Relaxed structures: Pbcn Mo2C(101) on P63/mmc Ru(0001)

2 cells of Mo2C(101) on 14 of Ru(0001), with [10-1] along [5-4-10]; the film is strained by +2.3% and +1.6% in the plane and −1.5% along its normal. The learned potential PET-MAD placed the film on the substrate, for up to three pairs of terminations. DFT then relaxed up to 6 Å on each side of the interface, with the rest of the substrate held and the rest of the film rigid, and the same atoms of each slab alone.

The interface (28 C, 56 Mo and 84 Ru atoms), relaxed in r2SCAN+rVV10:
168
Lattice="-1.3496 7.0126 0 -12.1462 -2.3375 0 0 0 38.4" pbc="T T F"
Ru -12.145 -0.78 7.618
Ru -9.446 -0.78 7.618
Ru -6.747 -0.78 7.618
Ru -10.796 1.557 7.618
Ru -8.097 1.557 7.618
Ru -5.397 1.557 7.618
Ru -2.698 1.557 7.618
Ru -12.145 3.895 7.618
Ru -9.446 3.895 7.618
Ru -6.747 3.895 7.618
Ru -4.048 3.895 7.618
Ru -1.349 3.895 7.618
Ru -5.397 6.232 7.618
Ru -2.698 6.232 7.618
Ru -10.796 -1.558 9.67
Ru -8.097 -1.558 9.67
Ru -12.146 0.78 9.67
Ru -9.447 0.78 9.67
Ru -6.748 0.78 9.67
Ru -4.049 0.78 9.67
Ru -1.349 0.78 9.67
Ru -10.796 3.117 9.67
Ru -8.097 3.117 9.67
Ru -5.398 3.117 9.67
Ru -2.699 3.117 9.67
Ru -6.748 5.455 9.67
Ru -4.049 5.455 9.67
Ru -1.349 5.455 9.67
Ru -12.147 -0.78 11.821
Ru -9.448 -0.78 11.821
Ru -6.749 -0.78 11.821
Ru -10.797 1.557 11.821
Ru -8.098 1.557 11.821
Ru -5.399 1.557 11.821
Ru -2.7 1.557 11.821
Ru -12.147 3.895 11.821
Ru -9.448 3.895 11.821
Ru -6.749 3.895 11.821
Ru -4.049 3.895 11.821
Ru -1.35 3.895 11.821
Ru -5.399 6.232 11.821
Ru -2.7 6.232 11.821
Ru -4.049 0.779 13.948
Ru -8.107 3.131 13.94
Ru -10.796 -1.57 13.953
Ru -12.147 0.788 13.958
Ru -9.442 0.79 13.953
Ru -6.74 0.78 13.957
Ru -1.357 0.766 13.95
Ru -10.804 3.126 13.951
Ru -5.411 3.117 13.956
Ru -2.706 3.116 13.95
Ru -9.454 5.44 13.957
Ru -6.747 5.448 13.964
Ru -4.043 5.459 13.962
Ru -1.346 5.464 13.954
Ru -12.159 -0.786 16.028
Ru -9.449 -0.779 16.036
Ru -8.08 1.584 16.032
Ru -1.377 3.924 16.043
Ru -6.769 -0.784 16.05
Ru -10.794 1.586 16.054
Ru -5.37 1.581 16.08
Ru -2.684 1.562 16.066
Ru -12.137 3.866 16.111
Ru -6.77 3.889 16.114
Ru -4.082 3.899 16.071
Ru -5.382 6.212 16.062
Ru -2.688 6.215 16.089
Ru -9.465 3.891 16.162
Ru -10.786 -1.555 18.144
Ru -12.192 0.745 18.067
Ru -3.899 0.72 18.112
Ru -9.409 0.761 18.081
Ru -6.704 0.755 18.114
Ru -8.159 -1.54 18.213
Ru -1.278 0.783 18.217
Ru -2.708 3.145 18.179
Ru -6.768 5.479 18.184
Ru -10.808 3.101 18.297
Ru -8.123 3.131 18.265
Ru -5.416 3.275 18.257
Ru -4.068 5.447 18.253
Ru -1.352 5.407 18.3
C -12.107 -1.324 20.004
C -6.07 -0.159 20.007
C -2.189 4.294 20.04
Mo -10.836 0.422 20.123
Mo -4.936 1.6 20.066
Mo -7.923 1.042 20.294
Mo -1.717 2.25 20.349
C -8.27 3.026 20.325
Mo -11.745 4.535 20.534
Mo -8.513 5.053 20.539
Mo -5.646 5.737 20.518
Mo -2.551 6.305 20.523
Mo -12.701 2.151 21.541
Mo -6.591 3.31 21.626
Mo -3.654 3.819 21.613
Mo -9.77 2.653 21.725
C -10.114 4.715 21.907
C -4.043 5.875 21.936
C -10.99 0.888 22.091
C -4.886 2.066 22.074
Mo -6.107 0.293 22.243
Mo -3.093 0.925 22.241
Mo -12.166 -0.888 22.271
Mo -9.154 -0.279 22.262
Mo -11.661 4.288 23.375
Mo -8.611 4.835 23.438
Mo -5.561 5.46 23.373
Mo -2.529 6.007 23.413
C -12.878 2.549 23.611
C -6.792 3.725 23.642
C -7.637 -0.099 23.685
C -1.575 1.072 23.691
Mo -1.981 3.151 23.942
Mo -11.135 1.405 24.028
Mo -8.035 1.978 23.974
Mo -5.042 2.563 24.02
Mo -12.145 -1.107 25.109
Mo -9.119 -0.515 25.145
Mo -6.072 0.061 25.109
Mo -3.046 0.654 25.145
C -9.507 1.553 25.41
C -3.434 2.722 25.41
C -11.72 4.762 25.41
C -5.647 5.931 25.41
Mo -12.949 3.041 25.703
Mo -9.916 3.621 25.665
Mo -6.876 4.21 25.703
Mo -3.842 4.79 25.665
Mo -11.024 1.106 26.83
Mo -4.951 2.275 26.83
Mo -7.993 1.683 26.86
Mo -1.92 2.852 26.86
C -12.258 -0.594 27.144
C -6.185 0.575 27.144
C -8.393 3.763 27.091
C -2.32 4.931 27.091
Mo -10.482 -1.732 27.422
Mo -7.405 -1.19 27.388
Mo -4.409 -0.563 27.422
Mo -1.332 -0.021 27.388
Mo -12.935 2.743 28.564
Mo -9.795 3.331 28.624
Mo -6.862 3.912 28.564
Mo -3.722 4.5 28.624
C -8.886 -1.613 28.862
C -2.813 -0.444 28.862
C -11.094 1.603 28.852
C -5.021 2.772 28.852
Mo -9.293 0.439 29.064
Mo -3.22 1.608 29.064
Mo -12.277 -0.162 29.183
Mo -6.204 1.007 29.183
Mo -11.882 4.806 30.045
Mo -5.809 5.975 30.045
Mo -7.273 -1.344 30.174
Mo -1.2 -0.175 30.174
C -7.811 0.641 30.519
C -1.738 1.81 30.519
Mo -8.196 2.645 30.569
Mo -2.123 3.814 30.569
Mo -11.292 2.289 30.695
Mo -5.219 3.458 30.695
C -13.124 3.247 30.81
C -7.051 4.416 30.81

The strained slab of Pbcn Mo2C(101) alone (28 C and 56 Mo atoms), relaxed in r2SCAN+rVV10:
84
Lattice="-1.3496 7.0126 0 -12.1462 -2.3375 0 0 0 24" pbc="T T F"
C -12.263 -1.339 6.548
C -6.19 -0.17 6.548
Mo -10.875 0.201 6.709
Mo -4.802 1.37 6.709
C -8.277 3.08 6.838
C -2.204 4.249 6.838
Mo -7.859 1.082 6.875
Mo -1.786 2.25 6.875
Mo -8.513 5.079 7.197
Mo -2.44 6.247 7.197
Mo -11.886 4.666 7.359
Mo -5.813 5.835 7.36
Mo -12.694 2.135 8.224
Mo -6.621 3.304 8.224
Mo -9.73 2.699 8.28
Mo -3.657 3.868 8.28
C -10.959 0.926 8.545
C -4.886 2.095 8.545
C -10.102 4.755 8.512
C -4.029 5.924 8.512
Mo -12.248 -0.807 8.81
Mo -9.116 -0.181 8.791
Mo -6.175 0.362 8.81
Mo -3.043 0.987 8.791
Mo -11.617 4.28 9.968
Mo -8.592 4.885 9.996
Mo -5.544 5.449 9.968
Mo -2.519 6.053 9.996
C -12.845 2.563 10.239
C -6.771 3.732 10.239
C -7.643 -0.071 10.309
C -1.57 1.098 10.309
Mo -11.089 1.387 10.57
Mo -8.037 2.006 10.568
Mo -5.016 2.556 10.57
Mo -1.964 3.175 10.568
Mo -12.137 -1.085 11.704
Mo -9.111 -0.493 11.74
Mo -6.064 0.084 11.704
Mo -3.038 0.676 11.74
C -9.499 1.575 12.005
C -3.426 2.744 12.005
C -11.712 4.784 12.005
C -5.639 5.953 12.005
Mo -12.94 3.064 12.298
Mo -9.907 3.643 12.26
Mo -6.867 4.232 12.298
Mo -3.834 4.812 12.26
Mo -11.016 1.129 13.425
Mo -4.943 2.297 13.425
Mo -7.985 1.705 13.455
Mo -1.912 2.874 13.455
C -12.25 -0.572 13.739
C -6.177 0.597 13.739
C -8.384 3.785 13.686
C -2.311 4.954 13.686
Mo -10.474 -1.71 14.017
Mo -7.397 -1.168 13.983
Mo -4.401 -0.541 14.017
Mo -1.324 0.001 13.983
Mo -12.927 2.765 15.159
Mo -9.787 3.353 15.219
Mo -6.853 3.934 15.159
Mo -3.714 4.522 15.219
C -11.085 1.625 15.447
C -5.012 2.794 15.447
C -8.878 -1.591 15.457
C -2.805 -0.422 15.457
Mo -9.285 0.462 15.659
Mo -3.212 1.63 15.659
Mo -12.269 -0.139 15.778
Mo -6.196 1.029 15.778
Mo -11.873 4.829 16.64
Mo -5.8 5.998 16.64
Mo -7.265 -1.322 16.769
Mo -1.192 -0.153 16.769
C -7.803 0.663 17.114
C -1.73 1.832 17.114
Mo -8.188 2.667 17.164
Mo -2.115 3.836 17.164
Mo -11.284 2.311 17.291
Mo -5.211 3.48 17.291
C -13.116 3.269 17.405
C -7.043 4.438 17.405

The interface (28 C, 56 Mo and 84 Ru atoms), relaxed in r2SCAN+rVV10:
168
Lattice="-1.3496 7.0126 0 -12.1462 -2.3375 0 0 0 38.4" pbc="T T F"
Ru -12.145 -0.78 7.506
Ru -9.446 -0.78 7.506
Ru -6.747 -0.78 7.506
Ru -10.796 1.557 7.506
Ru -8.097 1.557 7.506
Ru -5.397 1.557 7.506
Ru -2.698 1.557 7.506
Ru -12.145 3.895 7.506
Ru -9.446 3.895 7.506
Ru -6.747 3.895 7.506
Ru -4.048 3.895 7.506
Ru -1.349 3.895 7.506
Ru -5.397 6.232 7.506
Ru -2.698 6.232 7.506
Ru -10.796 -1.558 9.558
Ru -8.097 -1.558 9.558
Ru -12.146 0.78 9.558
Ru -9.447 0.78 9.558
Ru -6.748 0.78 9.558
Ru -4.049 0.78 9.558
Ru -1.349 0.78 9.558
Ru -10.796 3.117 9.558
Ru -8.097 3.117 9.558
Ru -5.398 3.117 9.558
Ru -2.699 3.117 9.558
Ru -6.748 5.455 9.558
Ru -4.049 5.455 9.558
Ru -1.349 5.455 9.558
Ru -12.147 -0.78 11.71
Ru -9.448 -0.78 11.71
Ru -6.749 -0.78 11.71
Ru -10.797 1.557 11.71
Ru -8.098 1.557 11.71
Ru -5.399 1.557 11.71
Ru -2.7 1.557 11.71
Ru -12.147 3.895 11.71
Ru -9.448 3.895 11.71
Ru -6.749 3.895 11.71
Ru -4.049 3.895 11.71
Ru -1.35 3.895 11.71
Ru -5.399 6.232 11.71
Ru -2.7 6.232 11.71
Ru -12.143 0.779 13.845
Ru -6.765 0.784 13.811
Ru -4.057 0.787 13.837
Ru -1.348 0.762 13.839
Ru -10.802 3.126 13.841
Ru -5.403 3.139 13.813
Ru -4.032 5.473 13.843
Ru -10.8 -1.564 13.851
Ru -8.09 -1.55 13.859
Ru -9.452 0.787 13.853
Ru -8.114 3.126 13.857
Ru -2.7 3.119 13.851
Ru -6.749 5.468 13.852
Ru -1.355 5.463 13.853
Ru -12.172 -0.782 15.946
Ru -6.724 -0.732 15.944
Ru -5.468 1.595 15.881
Ru -2.663 1.555 15.947
Ru -4.06 3.917 15.915
Ru -9.458 -0.778 15.982
Ru -10.808 1.578 15.958
Ru -8.075 1.56 15.961
Ru -12.14 3.855 15.993
Ru -9.456 3.921 15.989
Ru -6.798 3.945 15.972
Ru -1.358 3.918 15.963
Ru -5.386 6.219 15.958
Ru -2.671 6.212 16.024
Ru -4.119 0.884 17.855
Ru -5.42 3.186 17.947
Ru -10.917 -1.63 18.013
Ru -12.173 0.729 18.025
Ru -9.441 0.844 17.993
Ru -2.8 3.073 18.07
Ru -8.106 3.188 18.135
Ru -9.272 5.479 18.058
Ru -6.699 0.787 18.161
Ru -1.33 0.789 18.199
Ru -10.748 3.104 18.169
Ru -3.947 5.324 18.157
Ru -6.716 5.458 18.208
Ru -1.276 5.426 18.273
Mo -9.577 -0.959 19.834
Mo -3.411 -0.004 19.922
C -7.387 -0.341 20.124
C -3.445 3.955 20.128
Mo -10.926 1.199 20.239
Mo -4.729 2.204 20.216
C -9.623 2.927 20.151
C -1.372 0.8 20.342
Mo -7.849 1.713 20.317
Mo -1.571 2.869 20.269
Mo -5.495 4.728 20.489
Mo -11.588 3.781 20.613
Mo -8.459 4.653 20.634
Mo -2.421 5.765 20.699
Mo -5.901 0.077 21.765
Mo -12.006 -1.039 21.866
Mo -8.798 -0.212 22.025
Mo -2.754 0.974 22.068
C -13.033 3.907 22.145
C -6.912 5.025 22.07
C -10.764 0.731 22.247
C -4.71 1.873 22.245
Mo -9.563 2.514 22.417
Mo -6.532 2.955 22.445
Mo -3.466 3.633 22.373
Mo -12.597 1.844 22.49
Mo -11.465 4.298 23.586
Mo -8.42 4.926 23.588
Mo -5.397 5.468 23.556
Mo -2.352 6.082 23.636
C -8.899 -0.993 23.939
C -8.045 2.866 23.903
C -1.982 4.018 23.9
C -2.838 0.163 23.95
Mo -10.696 0.144 24.204
Mo -7.656 0.808 24.206
Mo -4.64 1.293 24.203
Mo -1.587 1.971 24.229
Mo -9.616 2.706 25.334
Mo -3.543 3.874 25.334
Mo -12.642 2.114 25.37
Mo -6.569 3.282 25.37
C -12.254 0.045 25.635
C -6.181 1.214 25.635
C -11.391 3.849 25.635
C -5.317 5.017 25.635
Mo -11.846 -2.023 25.891
Mo -8.812 -1.443 25.929
Mo -5.772 -0.854 25.891
Mo -2.739 -0.274 25.929
Mo -10.722 0.486 27.02
Mo -4.649 1.655 27.02
Mo -7.662 1.074 27.107
Mo -1.589 2.243 27.107
C -9.485 2.189 27.345
C -3.412 3.358 27.345
C -7.308 -1.003 27.361
C -1.235 0.166 27.361
Mo -11.278 3.324 27.641
Mo -8.281 3.956 27.622
Mo -5.205 4.493 27.641
Mo -2.208 5.125 27.622
Mo -11.906 -1.696 28.837
Mo -8.934 -1.092 28.831
Mo -5.832 -0.527 28.837
Mo -2.861 0.076 28.831
C -10.686 0.018 29.146
C -4.613 1.187 29.146
C -12.828 3.224 29.076
C -6.755 4.392 29.076
Mo -12.419 1.135 29.233
Mo -6.346 2.304 29.233
Mo -9.504 1.756 29.353
Mo -3.431 2.925 29.353
Mo -11.146 3.79 30.252
Mo -5.073 4.958 30.252
Mo -8.298 4.039 30.372
Mo -2.225 5.208 30.372
Mo -7.537 0.015 30.687
Mo -1.464 1.184 30.687
C -7.835 2.047 30.682
C -1.762 3.216 30.682
C -9.936 5.29 30.909
C -3.863 6.459 30.909

The strained slab of Pbcn Mo2C(101) alone (28 C and 56 Mo atoms), relaxed in r2SCAN+rVV10:
84
Lattice="-1.3496 7.0126 0 -12.1462 -2.3375 0 0 0 25.6" pbc="T T F"
Mo -9.382 -0.707 7.049
Mo -3.309 0.462 7.049
C -9.619 2.975 7.771
C -3.546 4.144 7.771
C -7.543 -0.276 7.857
C -1.47 0.893 7.858
Mo -10.778 1.267 7.864
Mo -4.706 2.436 7.864
Mo -7.906 1.823 8.053
Mo -1.834 2.991 8.053
Mo -8.598 4.707 8.444
Mo -2.525 5.875 8.444
Mo -11.253 4.141 8.485
Mo -5.181 5.309 8.485
Mo -12.132 -0.97 9.351
Mo -6.058 0.199 9.351
Mo -9.078 -0.374 9.509
Mo -3.005 0.794 9.509
C -13.022 3.999 9.701
C -6.949 5.168 9.702
C -10.877 0.788 9.8
C -4.803 1.958 9.8
Mo -12.706 1.901 9.953
Mo -6.633 3.07 9.954
Mo -9.593 2.502 10.069
Mo -3.519 3.672 10.069
Mo -11.551 4.434 11.176
Mo -8.473 5.004 11.206
Mo -5.478 5.603 11.176
Mo -2.4 6.173 11.206
C -8.943 -0.889 11.534
C -2.87 0.28 11.534
C -8.07 2.941 11.5
C -1.997 4.11 11.5
Mo -10.724 0.264 11.797
Mo -7.688 0.866 11.774
Mo -4.651 1.433 11.797
Mo -1.614 2.034 11.774
Mo -9.663 2.789 12.927
Mo -3.59 3.958 12.927
Mo -12.689 2.197 12.963
Mo -6.616 3.366 12.963
C -12.301 0.129 13.228
C -6.228 1.297 13.228
C -11.438 3.932 13.228
C -5.365 5.101 13.228
Mo -11.893 -1.939 13.484
Mo -8.86 -1.36 13.522
Mo -5.819 -0.771 13.484
Mo -2.786 -0.191 13.522
Mo -10.769 0.57 14.613
Mo -4.696 1.739 14.613
Mo -7.709 1.157 14.7
Mo -1.636 2.326 14.7
C -9.532 2.273 14.938
C -3.459 3.442 14.938
C -7.356 -0.92 14.954
C -1.282 0.249 14.954
Mo -11.325 3.408 15.234
Mo -8.329 4.039 15.216
Mo -5.252 4.577 15.234
Mo -2.255 5.208 15.216
Mo -11.953 -1.612 16.43
Mo -8.981 -1.009 16.424
Mo -5.88 -0.444 16.43
Mo -2.908 0.16 16.424
C -10.733 0.102 16.739
C -4.66 1.271 16.739
C -12.875 3.307 16.669
C -6.802 4.476 16.669
Mo -12.466 1.219 16.826
Mo -6.393 2.388 16.826
Mo -9.551 1.84 16.946
Mo -3.478 3.009 16.946
Mo -11.193 3.873 17.845
Mo -5.12 5.042 17.845
Mo -8.345 4.123 17.965
Mo -2.272 5.291 17.965
Mo -7.584 0.098 18.28
Mo -1.511 1.267 18.28
C -7.882 2.131 18.275
C -1.809 3.3 18.275
C -8.634 -1.639 18.502
C -2.561 -0.47 18.502

The interface (28 C, 56 Mo and 84 Ru atoms), relaxed in r2SCAN+rVV10:
168
Lattice="-1.3496 7.0126 0 -12.1462 -2.3375 0 0 0 38.4" pbc="T T F"
Ru -12.145 -0.78 7.364
Ru -9.446 -0.78 7.364
Ru -6.747 -0.78 7.364
Ru -10.796 1.557 7.364
Ru -8.097 1.557 7.364
Ru -5.397 1.557 7.364
Ru -2.698 1.557 7.364
Ru -12.145 3.895 7.364
Ru -9.446 3.895 7.364
Ru -6.747 3.895 7.364
Ru -4.048 3.895 7.364
Ru -1.349 3.895 7.364
Ru -5.397 6.232 7.364
Ru -2.698 6.232 7.364
Ru -10.796 -1.558 9.416
Ru -8.097 -1.558 9.416
Ru -12.146 0.78 9.416
Ru -9.447 0.78 9.416
Ru -6.748 0.78 9.416
Ru -4.049 0.78 9.416
Ru -1.349 0.78 9.416
Ru -10.796 3.117 9.416
Ru -8.097 3.117 9.416
Ru -5.398 3.117 9.416
Ru -2.699 3.117 9.416
Ru -6.748 5.455 9.416
Ru -4.049 5.455 9.416
Ru -1.349 5.455 9.416
Ru -12.147 -0.78 11.568
Ru -9.448 -0.78 11.568
Ru -6.749 -0.78 11.568
Ru -10.797 1.557 11.568
Ru -8.098 1.557 11.568
Ru -5.399 1.557 11.568
Ru -2.7 1.557 11.568
Ru -12.147 3.895 11.568
Ru -9.448 3.895 11.568
Ru -6.749 3.895 11.568
Ru -4.049 3.895 11.568
Ru -1.35 3.895 11.568
Ru -5.399 6.232 11.568
Ru -2.7 6.232 11.568
Ru -10.809 -1.56 13.691
Ru -12.153 0.779 13.71
Ru -9.447 0.777 13.698
Ru -6.759 0.773 13.693
Ru -4.052 0.778 13.696
Ru -1.358 0.776 13.713
Ru -10.806 3.108 13.708
Ru -8.097 3.097 13.688
Ru -5.41 3.106 13.71
Ru -2.694 3.106 13.706
Ru -1.354 5.446 13.698
Ru -9.447 5.451 13.713
Ru -6.75 5.46 13.682
Ru -4.052 5.453 13.707
Ru -12.179 -0.777 15.826
Ru -9.466 -0.788 15.805
Ru -6.749 -0.767 15.834
Ru -10.802 1.537 15.834
Ru -8.089 1.53 15.844
Ru -5.421 1.524 15.84
Ru -2.702 1.544 15.848
Ru -12.178 3.905 15.816
Ru -9.43 3.866 15.805
Ru -6.784 3.917 15.792
Ru -4.046 3.868 15.814
Ru -1.346 3.889 15.82
Ru -5.403 6.22 15.782
Ru -2.69 6.246 15.845
Ru -5.546 3.081 17.826
Ru -9.399 0.706 17.937
Ru -12.196 0.772 17.936
Ru -10.812 3.171 17.875
Ru -9.471 5.397 17.895
Ru -6.748 5.444 17.916
Ru -4.026 5.406 17.882
Ru -1.288 5.422 17.928
Ru -10.828 -1.54 17.95
Ru -6.777 0.756 17.986
Ru -4.059 0.762 17.956
Ru -1.344 0.867 17.985
Ru -8.091 3.064 17.969
Ru -2.63 3.104 17.953
C -9.383 3.661 19.467
C -3.171 4.616 19.601
C -10.229 -0.267 19.66
Mo -10.577 1.81 19.946
Mo -4.451 2.939 19.899
C -4.131 0.918 19.971
Mo -8.116 5.264 20.118
Mo -5.095 5.934 20.148
Mo -2.172 6.382 20.088
Mo -11.102 4.739 20.164
Mo -11.774 -0.402 21.122
Mo -8.561 0.142 21.074
Mo -2.425 1.334 21.126
Mo -5.745 0.737 21.242
C -7.452 1.922 21.42
C -12.736 4.525 21.448
C -1.358 3.109 21.465
C -6.614 5.685 21.531
Mo -9.155 3.07 21.687
Mo -3.098 4.252 21.743
Mo -12.309 2.47 21.761
Mo -6.235 3.614 21.792
Mo -11.226 5.008 22.934
Mo -8.191 5.576 22.912
Mo -2.088 6.736 22.911
Mo -5.134 6.169 22.964
C -8.624 -0.289 23.141
C -2.526 0.879 23.156
C -10.794 2.934 23.162
C -4.715 4.089 23.186
Mo -10.431 0.857 23.416
Mo -4.364 2.016 23.439
Mo -7.417 1.424 23.496
Mo -1.321 2.589 23.502
Mo -12.328 2.77 24.64
Mo -9.29 3.372 24.593
Mo -6.259 3.929 24.636
Mo -3.207 4.539 24.606
C -11.912 0.712 24.917
C -5.839 1.881 24.917
C -8.052 5.092 24.918
C -1.979 6.261 24.918
Mo -11.523 -1.36 25.173
Mo -8.482 -0.778 25.211
Mo -5.45 -0.191 25.173
Mo -2.409 0.39 25.211
Mo -7.412 1.745 26.33
Mo -1.339 2.913 26.33
Mo -10.441 1.145 26.358
Mo -4.368 2.313 26.358
C -10.055 -0.938 26.62
C -3.982 0.231 26.62
C -9.197 2.888 26.594
C -3.124 4.057 26.594
Mo -11.013 4.009 26.924
Mo -7.95 4.575 26.948
Mo -4.94 5.178 26.924
Mo -1.877 5.743 26.948
Mo -8.534 -0.507 28.046
Mo -2.461 0.662 28.046
Mo -11.48 -1.065 28.168
Mo -5.407 0.104 28.168
C -7.247 1.227 28.32
C -1.174 2.396 28.32
C -12.539 3.844 28.44
C -6.465 5.013 28.44
Mo -9.09 2.355 28.594
Mo -3.017 3.524 28.594
Mo -12.043 1.796 28.697
Mo -5.97 2.965 28.697
Mo -10.911 4.292 29.69
Mo -8.184 4.872 29.687
Mo -4.837 5.46 29.69
Mo -2.111 6.041 29.687
Mo -10.231 0.175 30.106
Mo -4.158 1.344 30.106
C -10.673 2.259 30.237
C -4.599 3.428 30.237
C -8.486 -0.971 30.262
C -2.413 0.198 30.262
Mo -7.365 0.751 30.253
Mo -1.292 1.919 30.253
Mo -8.877 2.696 31.056
Mo -2.804 3.865 31.056

The strained slab of Pbcn Mo2C(101) alone (28 C and 56 Mo atoms), relaxed in r2SCAN+rVV10:
84
Lattice="-1.3496 7.0126 0 -12.1462 -2.3375 0 0 0 25.6" pbc="T T F"
C -9.578 3.636 7.069
C -3.505 4.805 7.069
C -10.281 -0.209 7.303
C -4.208 0.959 7.303
Mo -10.556 1.837 7.361
Mo -4.483 3.005 7.361
Mo -11.2 4.822 7.621
Mo -5.126 5.991 7.621
Mo -8.319 5.105 7.719
Mo -2.246 6.274 7.719
Mo -8.61 0.102 8.639
Mo -2.537 1.271 8.639
Mo -11.774 -0.454 8.724
Mo -5.701 0.715 8.724
C -7.456 1.844 8.866
C -1.383 3.013 8.866
C -12.714 4.465 8.9
C -6.641 5.634 8.9
Mo -12.326 2.381 9.15
Mo -9.208 2.961 9.107
Mo -6.253 3.55 9.15
Mo -3.135 4.129 9.107
Mo -8.168 5.562 10.348
Mo -2.094 6.731 10.348
Mo -11.241 4.926 10.374
Mo -5.168 6.095 10.374
C -8.636 -0.344 10.631
C -2.563 0.824 10.631
C -10.823 2.861 10.619
C -4.75 4.03 10.619
Mo -10.44 0.815 10.918
Mo -4.367 1.984 10.918
Mo -7.437 1.388 10.972
Mo -1.364 2.556 10.972
Mo -12.343 2.719 12.107
Mo -9.298 3.312 12.051
Mo -6.27 3.888 12.107
Mo -3.225 4.481 12.051
C -11.938 0.662 12.374
C -5.865 1.831 12.374
C -8.078 5.043 12.375
C -2.005 6.211 12.375
Mo -11.549 -1.409 12.63
Mo -5.476 -0.24 12.63
Mo -8.508 -0.828 12.668
Mo -2.435 0.341 12.668
Mo -10.467 1.095 13.815
Mo -7.438 1.695 13.788
Mo -4.394 2.264 13.815
Mo -1.365 2.864 13.788
C -10.081 -0.988 14.077
C -4.008 0.181 14.077
C -9.223 2.839 14.051
C -3.15 4.007 14.051
Mo -11.039 3.959 14.381
Mo -7.976 4.525 14.406
Mo -4.966 5.128 14.381
Mo -1.903 5.694 14.406
Mo -8.56 -0.557 15.503
Mo -2.487 0.612 15.503
Mo -11.506 -1.115 15.625
Mo -5.433 0.054 15.625
C -7.273 1.177 15.777
C -1.2 2.346 15.777
C -12.565 3.795 15.898
C -6.491 4.963 15.898
Mo -9.116 2.305 16.051
Mo -3.043 3.474 16.051
Mo -12.069 1.747 16.154
Mo -5.996 2.915 16.154
Mo -10.937 4.242 17.147
Mo -8.21 4.823 17.144
Mo -4.863 5.41 17.147
Mo -2.136 5.991 17.144
Mo -10.257 0.126 17.563
Mo -4.184 1.294 17.563
C -8.512 -1.02 17.719
C -2.439 0.149 17.719
Mo -7.391 0.701 17.71
Mo -1.318 1.87 17.71
C -10.699 2.209 17.694
C -4.625 3.378 17.694
Mo -8.903 2.646 18.513
Mo -2.83 3.815 18.513
